Relaxed structures from a DFT study of PF adsorbed on Co/Si-terminated CoSi(100)

They can include metastable forms and reference structures, such as a clean host or a free molecule. Learned potentials proposed many of the starting structures, and made any amorphous part.

A slab (Co48FPSi48), relaxed in rev-vdW-DF2 with the first 48 atoms held:
98
Lattice="12.4992 0 0 -3.1248 9.3744 0 0 0 22.5" pbc="T T F"
Co 0 2.219 6
Co 6.25 2.219 6
Co 3.125 5.344 6
Co 9.374 5.344 6
Co 0 8.469 6
Co 6.25 8.469 6
Si 0.983 0 6.055
Si 7.232 0 6.055
Si 4.107 3.125 6.055
Si 10.357 3.125 6.055
Si 0.983 6.25 6.055
Si 7.232 6.25 6.055
Si 4.687 0.58 6.874
Si 10.937 0.58 6.874
Co 2.468 1.562 6.929
Co 8.718 1.562 6.929
Si 1.562 3.704 6.874
Si 7.812 3.704 6.874
Co -0.657 4.687 6.929
Co 5.593 4.687 6.929
Si -1.562 6.829 6.874
Si 4.687 6.829 6.874
Co 2.468 7.812 6.929
Co 8.718 7.812 6.929
Co 4.687 2.468 8.21
Co 10.937 2.468 8.21
Co 1.562 5.593 8.21
Co 7.812 5.593 8.21
Co -1.562 8.718 8.21
Co 4.687 8.718 8.21
Si 0.58 1.562 8.264
Si 6.829 1.562 8.264
Si 3.704 4.687 8.264
Si 9.954 4.687 8.264
Si 0.58 7.812 8.264
Si 6.829 7.812 8.264
Co 5.344 0 9.139
Co 11.594 0 9.139
Si 3.125 0.983 9.084
Si 9.374 0.983 9.084
Co 2.219 3.125 9.139
Co 8.469 3.125 9.139
Si 0 4.107 9.084
Si 6.25 4.107 9.084
Co -0.906 6.25 9.139
Co 5.344 6.25 9.139
Si 3.125 7.232 9.084
Si 9.374 7.232 9.084
Co 0.018 2.217 10.423
Co 6.261 2.22 10.425
Co 3.131 5.334 10.431
Co 9.379 5.343 10.408
Co 0.018 8.469 10.424
Co 6.259 8.464 10.427
Si 0.99 0.006 10.49
Si 7.229 0.004 10.501
Si 4.111 3.121 10.504
Si 10.362 3.119 10.486
Si 0.98 6.239 10.503
Si 7.225 6.253 10.479
Si 4.704 0.575 11.305
Si 10.945 0.552 11.293
Co 2.503 1.54 11.31
Co 8.726 1.556 11.33
Si 1.564 3.688 11.32
Si 7.825 3.687 11.314
Co -0.637 4.65 11.339
Co 5.614 4.65 11.328
Si -1.544 6.846 11.283
Si 4.69 6.806 11.306
Co 2.477 7.78 11.313
Co 8.735 7.789 11.296
Co 11.014 2.433 12.604
Co 4.77 2.493 12.635
Co 1.593 5.603 12.629
Co 7.825 5.625 12.586
Co 4.718 8.719 12.606
Co -1.513 8.76 12.61
Si 9.935 4.801 12.675
Si 0.627 1.54 12.831
Si 3.721 4.662 12.841
Si 6.854 7.781 12.844
Si 6.911 1.572 12.915
Si 0.612 7.801 12.87
Co 2.202 3.068 13.426
Co -0.947 6.234 13.385
Co 5.333 6.178 13.417
Co 2.231 9.333 13.392
Co 8.443 9.318 13.412
Si 9.433 0.888 13.455
Si 3.238 0.954 13.472
Co 8.618 3.1 13.494
Si 6.396 4.065 13.507
Si 3.208 7.182 13.468
Si 9.456 7.225 13.465
Si 0.053 4.071 13.583
P 10.556 3.244 14.705
F 10.981 2.103 15.823

A slab (Co48FPSi48), relaxed in rev-vdW-DF2 with the first 48 atoms held:
98
Lattice="12.4992 0 0 -3.1248 9.3744 0 0 0 22.5" pbc="T T F"
Co 0 2.219 6
Co 6.25 2.219 6
Co 3.125 5.344 6
Co 9.374 5.344 6
Co 0 8.469 6
Co 6.25 8.469 6
Si 0.983 0 6.055
Si 7.232 0 6.055
Si 4.107 3.125 6.055
Si 10.357 3.125 6.055
Si 0.983 6.25 6.055
Si 7.232 6.25 6.055
Si 4.687 0.58 6.874
Si 10.937 0.58 6.874
Co 2.468 1.562 6.929
Co 8.718 1.562 6.929
Si 1.562 3.704 6.874
Si 7.812 3.704 6.874
Co -0.657 4.687 6.929
Co 5.593 4.687 6.929
Si -1.562 6.829 6.874
Si 4.687 6.829 6.874
Co 2.468 7.812 6.929
Co 8.718 7.812 6.929
Co 4.687 2.468 8.21
Co 10.937 2.468 8.21
Co 1.562 5.593 8.21
Co 7.812 5.593 8.21
Co -1.562 8.718 8.21
Co 4.687 8.718 8.21
Si 0.58 1.562 8.264
Si 6.829 1.562 8.264
Si 3.704 4.687 8.264
Si 9.954 4.687 8.264
Si 0.58 7.812 8.264
Si 6.829 7.812 8.264
Co 5.344 0 9.139
Co 11.594 0 9.139
Si 3.125 0.983 9.084
Si 9.374 0.983 9.084
Co 2.219 3.125 9.139
Co 8.469 3.125 9.139
Si 0 4.107 9.084
Si 6.25 4.107 9.084
Co -0.906 6.25 9.139
Co 5.344 6.25 9.139
Si 3.125 7.232 9.084
Si 9.374 7.232 9.084
Co -0.001 2.212 10.435
Co 6.263 2.209 10.426
Co 3.132 5.337 10.421
Co 9.385 5.338 10.422
Co 0.015 8.469 10.423
Co 6.265 8.482 10.428
Si 0.986 0.002 10.49
Si 7.233 0.007 10.495
Si 4.108 3.121 10.491
Si 10.353 3.112 10.517
Si 0.982 6.25 10.491
Si 7.233 6.255 10.473
Si 4.693 0.572 11.304
Si 10.957 0.584 11.309
Co 2.485 1.537 11.307
Si 1.564 3.693 11.303
Si 7.809 3.704 11.287
Co -0.643 4.654 11.319
Co 5.606 4.66 11.302
Si -1.55 6.833 11.288
Si 4.686 6.804 11.297
Co 2.48 7.79 11.308
Co 8.737 7.793 11.3
Co 8.748 1.544 11.39
Co 4.736 2.498 12.612
Co 1.609 5.618 12.605
Co 7.837 5.626 12.586
Co -1.51 8.737 12.61
Co 4.696 8.688 12.599
Co 11.002 2.484 12.731
Si 6.849 1.562 12.828
Si 3.733 4.673 12.84
Si 9.954 4.763 12.768
Si 6.878 7.728 12.816
Si 0.642 1.541 12.856
Si 0.617 7.802 12.851
Co 2.22 3.079 13.407
Co 8.462 3.163 13.438
Co -0.918 6.21 13.394
Co 5.324 6.185 13.418
Co 2.21 9.333 13.406
Co 8.475 9.318 13.405
Si 9.405 0.654 13.467
Si 3.223 0.954 13.476
Si 0.116 4.091 13.484
Si 6.332 4.093 13.481
Si 3.193 7.182 13.477
Si 9.467 7.208 13.483
P 10.009 2.402 14.688
F 10.846 2.292 16.078

A slab (Co48FPSi48), relaxed in rev-vdW-DF2 with the first 48 atoms held:
98
Lattice="12.4992 0 0 -3.1248 9.3744 0 0 0 22.5" pbc="T T F"
Co 0 2.219 6
Co 6.25 2.219 6
Co 3.125 5.344 6
Co 9.374 5.344 6
Co 0 8.469 6
Co 6.25 8.469 6
Si 0.983 0 6.055
Si 7.232 0 6.055
Si 4.107 3.125 6.055
Si 10.357 3.125 6.055
Si 0.983 6.25 6.055
Si 7.232 6.25 6.055
Si 4.687 0.58 6.874
Si 10.937 0.58 6.874
Co 2.468 1.562 6.929
Co 8.718 1.562 6.929
Si 1.562 3.704 6.874
Si 7.812 3.704 6.874
Co -0.657 4.687 6.929
Co 5.593 4.687 6.929
Si -1.562 6.829 6.874
Si 4.687 6.829 6.874
Co 2.468 7.812 6.929
Co 8.718 7.812 6.929
Co 4.687 2.468 8.21
Co 10.937 2.468 8.21
Co 1.562 5.593 8.21
Co 7.812 5.593 8.21
Co -1.562 8.718 8.21
Co 4.687 8.718 8.21
Si 0.58 1.562 8.264
Si 6.829 1.562 8.264
Si 3.704 4.687 8.264
Si 9.954 4.687 8.264
Si 0.58 7.812 8.264
Si 6.829 7.812 8.264
Co 5.344 0 9.139
Co 11.594 0 9.139
Si 3.125 0.983 9.084
Si 9.374 0.983 9.084
Co 2.219 3.125 9.139
Co 8.469 3.125 9.139
Si 0 4.107 9.084
Si 6.25 4.107 9.084
Co -0.906 6.25 9.139
Co 5.344 6.25 9.139
Si 3.125 7.232 9.084
Si 9.374 7.232 9.084
Co 0.015 2.216 10.425
Co 6.267 2.227 10.422
Co 3.135 5.341 10.426
Co 9.386 5.341 10.423
Co 0.01 8.468 10.424
Co 6.264 8.464 10.421
Si 7.234 0.004 10.488
Si 4.112 3.126 10.498
Si 10.355 3.125 10.492
Si 7.233 6.238 10.495
Si 0.981 6.25 10.492
Si -2.142 9.372 10.495
Si 4.693 0.574 11.303
Si 10.943 0.565 11.304
Co 2.489 1.539 11.312
Co 8.737 1.538 11.305
Si 1.568 3.696 11.303
Si 7.824 3.675 11.341
Co -0.643 4.661 11.309
Co 5.605 4.666 11.328
Si -1.559 6.82 11.303
Si 4.689 6.833 11.294
Co 2.479 7.794 11.303
Co 8.734 7.781 11.311
Co 4.745 2.492 12.613
Co 10.992 2.486 12.598
Co 1.602 5.621 12.608
Co 7.838 5.578 12.603
Co -1.518 8.736 12.614
Co 4.737 8.757 12.602
Si 0.613 1.545 12.838
Si 6.877 1.556 12.85
Si 3.72 4.682 12.831
Si 9.973 4.662 12.84
Si 6.865 7.79 12.845
Si 0.609 7.8 12.851
Co 2.214 3.076 13.409
Co -0.917 6.196 13.401
Co 5.309 6.245 13.388
Co 2.214 9.329 13.404
Co 8.472 9.317 13.404
Si 9.488 0.928 13.49
Si 3.227 0.953 13.473
Co 8.536 3.003 13.502
Si 0.097 4.071 13.468
Si 3.211 7.218 13.458
Si 9.458 7.177 13.472
Si 6.228 4.132 13.587
P 7.529 3.448 15.345
F 6.835 2.11 16.009

A slab (Co48FPSi48), relaxed in rev-vdW-DF2 with the first 48 atoms held:
98
Lattice="12.4992 0 0 -3.1248 9.3744 0 0 0 22.5" pbc="T T F"
Co 0 2.219 6
Co 6.25 2.219 6
Co 3.125 5.344 6
Co 9.374 5.344 6
Co 0 8.469 6
Co 6.25 8.469 6
Si 0.983 0 6.055
Si 7.232 0 6.055
Si 4.107 3.125 6.055
Si 10.357 3.125 6.055
Si 0.983 6.25 6.055
Si 7.232 6.25 6.055
Si 4.687 0.58 6.874
Si 10.937 0.58 6.874
Co 2.468 1.562 6.929
Co 8.718 1.562 6.929
Si 1.562 3.704 6.874
Si 7.812 3.704 6.874
Co -0.657 4.687 6.929
Co 5.593 4.687 6.929
Si -1.562 6.829 6.874
Si 4.687 6.829 6.874
Co 2.468 7.812 6.929
Co 8.718 7.812 6.929
Co 4.687 2.468 8.21
Co 10.937 2.468 8.21
Co 1.562 5.593 8.21
Co 7.812 5.593 8.21
Co -1.562 8.718 8.21
Co 4.687 8.718 8.21
Si 0.58 1.562 8.264
Si 6.829 1.562 8.264
Si 3.704 4.687 8.264
Si 9.954 4.687 8.264
Si 0.58 7.812 8.264
Si 6.829 7.812 8.264
Co 5.344 0 9.139
Co 11.594 0 9.139
Si 3.125 0.983 9.084
Si 9.374 0.983 9.084
Co 2.219 3.125 9.139
Co 8.469 3.125 9.139
Si 0 4.107 9.084
Si 6.25 4.107 9.084
Co -0.906 6.25 9.139
Co 5.344 6.25 9.139
Si 3.125 7.232 9.084
Si 9.374 7.232 9.084
Co 0.018 2.214 10.429
Co 6.258 2.216 10.422
Co 9.381 5.34 10.423
Co 3.135 5.354 10.435
Co 0.015 8.471 10.424
Co 6.263 8.453 10.42
Si 4.106 3.14 10.481
Si 10.364 3.128 10.487
Si 7.226 6.239 10.505
Si 0.984 6.264 10.508
Si -2.142 9.368 10.491
Si 4.115 9.358 10.481
Si 4.695 0.58 11.302
Si 10.95 0.559 11.302
Co 2.482 1.544 11.302
Co 8.768 1.528 11.278
Si 1.566 3.708 11.303
Si 7.814 3.7 11.304
Co -0.639 4.663 11.304
Co 5.609 4.653 11.343
Si -1.555 6.813 11.3
Si 4.689 6.812 11.323
Co 2.468 7.826 11.348
Co 8.732 7.775 11.314
Co 4.71 2.462 12.632
Co 10.985 2.489 12.603
Co 1.613 5.63 12.631
Co 7.851 5.599 12.627
Co -1.519 8.719 12.605
Co 4.736 8.724 12.605
Si 6.926 1.529 12.688
Si 0.595 1.542 12.836
Si 3.723 4.688 12.837
Si 6.856 7.778 12.847
Si 9.983 4.668 12.851
Si 0.644 7.809 12.923
Si 3.139 0.903 13.425
Co 2.204 3.064 13.403
Co 8.472 3.052 13.384
Co -0.905 6.2 13.397
Co 5.321 6.19 13.441
Co 8.463 9.31 13.403
Co 5.345 0.09 13.518
Si 9.477 0.937 13.467
Si 0.092 4.077 13.462
Si 9.469 7.176 13.473
Si 3.198 7.257 13.526
Si 6.343 4.032 13.582
P 5.344 1.978 14.797
F 4.056 2.328 15.794

A slab (Co48FPSi48), relaxed in rev-vdW-DF2 with the first 48 atoms held:
98
Lattice="12.4992 0 0 -3.1248 9.3744 0 0 0 22.5" pbc="T T F"
Co 0 2.219 6
Co 6.25 2.219 6
Co 3.125 5.344 6
Co 9.374 5.344 6
Co 0 8.469 6
Co 6.25 8.469 6
Si 0.983 0 6.055
Si 7.232 0 6.055
Si 4.107 3.125 6.055
Si 10.357 3.125 6.055
Si 0.983 6.25 6.055
Si 7.232 6.25 6.055
Si 4.687 0.58 6.874
Si 10.937 0.58 6.874
Co 2.468 1.562 6.929
Co 8.718 1.562 6.929
Si 1.562 3.704 6.874
Si 7.812 3.704 6.874
Co -0.657 4.687 6.929
Co 5.593 4.687 6.929
Si -1.562 6.829 6.874
Si 4.687 6.829 6.874
Co 2.468 7.812 6.929
Co 8.718 7.812 6.929
Co 4.687 2.468 8.21
Co 10.937 2.468 8.21
Co 1.562 5.593 8.21
Co 7.812 5.593 8.21
Co -1.562 8.718 8.21
Co 4.687 8.718 8.21
Si 0.58 1.562 8.264
Si 6.829 1.562 8.264
Si 3.704 4.687 8.264
Si 9.954 4.687 8.264
Si 0.58 7.812 8.264
Si 6.829 7.812 8.264
Co 5.344 0 9.139
Co 11.594 0 9.139
Si 3.125 0.983 9.084
Si 9.374 0.983 9.084
Co 2.219 3.125 9.139
Co 8.469 3.125 9.139
Si 0 4.107 9.084
Si 6.25 4.107 9.084
Co -0.906 6.25 9.139
Co 5.344 6.25 9.139
Si 3.125 7.232 9.084
Si 9.374 7.232 9.084
Co 0.014 2.224 10.423
Co 6.265 2.217 10.425
Co 3.136 5.34 10.427
Co 9.385 5.341 10.427
Co 0.012 8.464 10.424
Co 6.261 8.469 10.424
Si 0.983 0.004 10.489
Si 7.235 -0.001 10.494
Si 4.104 3.127 10.493
Si 10.36 3.127 10.498
Si 0.985 6.24 10.495
Si 7.231 6.251 10.49
Si 4.699 0.564 11.299
Si 10.944 0.578 11.303
Co 2.487 1.536 11.312
Co 8.739 1.542 11.312
Si 1.573 3.672 11.334
Si 7.815 3.697 11.306
Co -0.644 4.667 11.327
Co 5.607 4.662 11.31
Si -1.564 6.835 11.292
Si 4.691 6.818 11.305
Co 2.489 7.783 11.309
Co 8.727 7.797 11.304
Co 4.74 2.481 12.595
Co 10.989 2.495 12.621
Co 1.583 5.572 12.597
Co 7.847 5.622 12.606
Co 4.732 8.737 12.61
Co -1.514 8.758 12.605
Si 6.863 1.546 12.842
Si 0.615 1.564 12.85
Si 9.96 4.688 12.832
Si 0.619 7.782 12.843
Si 6.856 7.8 12.847
Si 3.736 4.659 12.863
Co 8.458 3.077 13.414
Co -0.948 6.248 13.383
Co 5.333 6.198 13.407
Co 2.228 9.309 13.399
Co 8.458 9.336 13.408
Si 3.251 0.913 13.471
Si 9.468 0.953 13.472
Co 2.29 3.007 13.485
Si 6.34 4.074 13.475
Si 3.212 7.174 13.475
Si 9.455 7.221 13.461
Si -0.052 4.125 13.573
P 1.31 3.523 15.317
F 1.901 4.913 15.969
